Relaxed crystal structures

LuBi2O4Cl (P4/mmm), relaxed in PBE:
{"group": "P4/mmm", "cell": {"a": 3.869, "c": 9.07}, "sites": [["Lu", "1a", 0, 0, 0], ["Bi", "2h", 0.5, 0.5, 0.2748], ["O", "4i", 0, 0.5, 0.1495], ["Cl", "1b", 0, 0, 0.5]]}

Lu3O4Cl (R-3m), relaxed in PBE:
{"group": "R-3m", "cell": {"a": 3.696, "c": 31.274}, "sites": [["Lu", "3a", 0, 0, 0], ["Lu", "6c", 0, 0, 0.2375], ["O", "6c", 0, 0, 0.0893], ["O", "6c", 0, 0, 0.3044], ["Cl", "3b", 0, 0, 0.5]]}

Hf7O4N6Cl2 (P-3m1), relaxed in PBE:
{"group": "P-3m1", "cell": {"a": 3.551, "c": 24.59}, "sites": [["Hf", "1a", 0, 0, 0], ["Hf", "2d", "1/3", "2/3", 0.1154], ["Hf", "2c", 0, 0, 0.2355], ["Hf", "2d", "1/3", "2/3", 0.3425], ["O", "2d", "1/3", "2/3", 0.029], ["O", "2d", "1/3", "2/3", 0.8244], ["N", "2c", 0, 0, 0.0953], ["N", "2d", "1/3", "2/3", 0.2538], ["N", "2c", 0, 0, 0.324], ["Cl", "2d", "1/3", "2/3", 0.5828]]}

Hf2ON2 (P-3m1), relaxed in PBE:
{"group": "P-3m1", "cell": {"a": 3.521, "c": 5.63}, "sites": [["Hf", "2d", "1/3", "2/3", 0.2652], ["N", "2d", "1/3", "2/3", 0.6529], ["O", "1a", 0, 0, 0]]}

Hf3O4NCl (P-3m1), relaxed in PBE:
{"group": "P-3m1", "cell": {"a": 3.596, "c": 22.175}, "sites": [["Hf", "2d", "1/3", "2/3", 0.0665], ["Hf", "2c", 0, 0, 0.2], ["Hf", "2d", "1/3", "2/3", 0.6737], ["O", "2d", "1/3", "2/3", 0.9669], ["O", "2c", 0, 0, 0.0998], ["O", "2d", "1/3", "2/3", 0.1666], ["O", "2d", "1/3", "2/3", 0.7689], ["N", "2c", 0, 0, 0.3042], ["Cl", "2d", "1/3", "2/3", 0.4083]]}

Lu4O4NCl (P-3m1), relaxed in PBE:
{"group": "P-3m1", "cell": {"a": 3.618, "c": 13.31}, "sites": [["N", "1a", 0, 0, 0], ["Cl", "1b", 0, 0, 0.5], ["Lu", "2d", "1/3", "2/3", 0.1018], ["Lu", "2d", "1/3", "2/3", 0.6682], ["O", "2d", "1/3", "2/3", 0.8279], ["O", "2d", "1/3", "2/3", 0.3169]]}

Bi3O4Cl (P4/mmm), relaxed in PBE:
{"group": "P4/mmm", "cell": {"a": 3.964, "c": 9.239}, "sites": [["Bi", "1a", 0, 0, 0], ["Bi", "2h", 0.5, 0.5, 0.281], ["O", "4i", 0, 0.5, 0.1627], ["Cl", "1b", 0, 0, 0.5]]}

ErBi2O4Cl (P4/mmm), relaxed in PBE:
{"group": "P4/mmm", "cell": {"a": 3.878, "c": 9.075}, "sites": [["Er", "1a", 0, 0, 0], ["Bi", "2h", 0.5, 0.5, 0.2751], ["O", "4i", 0, 0.5, 0.1504], ["Cl", "1b", 0, 0, 0.5]]}
